Relaxed surfaces of Te3Sb2Bi2 (R-3m)

Miller indices refer to the conventional cell with roughly a = 4.4 Å, c = 42.8 Å. A slab's termination, or an adsorbate's site, needn't be the most stable one. Unless it was free, the lattice is the bulk crystal's, which may come from another functional.

A (12-32) slab (16 Bi, 16 Sb and 24 Te atoms), relaxed in r2SCAN+D4 with the first 22 atoms held:
56
Lattice="11.5831 0 0 -4.9642 14.3369 0 0 0 26.8781" pbc="T T F"
Te 1.655 13.955 11.294
Te 4.137 10.16 11.52
Sb 6.619 6.009 11.721
Bi 9.101 1.628 11.907
Bi 6.619 11.85 12.111
Sb -2.482 7.468 12.297
Te 0 3.317 12.499
Te -2.482 13.859 12.724
Te 0 10.065 12.949
Sb 2.482 5.914 13.151
Bi 4.964 1.532 13.337
Bi 2.482 11.754 13.541
Sb 4.964 7.373 13.727
Te 7.446 3.222 13.929
Te 4.964 13.764 14.154
Te 7.446 9.969 14.379
Sb -1.655 5.818 14.581
Bi 0.827 1.437 14.767
Bi -1.655 11.659 14.971
Sb 0.827 7.277 15.157
Te 3.309 3.126 15.359
Te 0.827 13.668 15.584
Te 5.052 9.538 7.762
Bi 7.403 12.038 8.083
Te -1.808 13.951 8.359
Te 0.712 10.22 8.586
Sb 3.203 5.779 9.047
Sb 5.786 7.027 9.114
Bi 3.278 11.496 9.057
Bi 5.884 1.871 9.151
Te 8.365 3.25 9.571
Te 5.753 13.864 9.637
Te -3.246 10.182 10.131
Bi 1.649 1.372 10.359
Bi -0.732 11.907 10.489
Sb -0.808 5.859 10.572
Te 3.999 3.479 10.8
Sb 1.595 7.375 10.879
Sb 5.76 5.811 16.021
Te 3.424 9.773 15.977
Bi 8.194 1.344 16.477
Sb 8.27 7.221 16.493
Bi 5.743 11.996 16.502
Te -0.839 3.126 16.856
Te -3.333 13.691 17.245
Sb 1.808 5.854 17.421
Te -0.816 9.731 17.403
Bi 4.223 1.567 17.75
Bi 1.668 11.328 17.747
Sb 4.164 7.48 17.771
Te 6.682 2.976 18.393
Te 4.123 13.544 18.484
Sb 9.355 5.674 18.594
Bi 0.211 1.247 18.952
Sb -0.029 7.417 19.016
Te 2.545 2.882 19.704
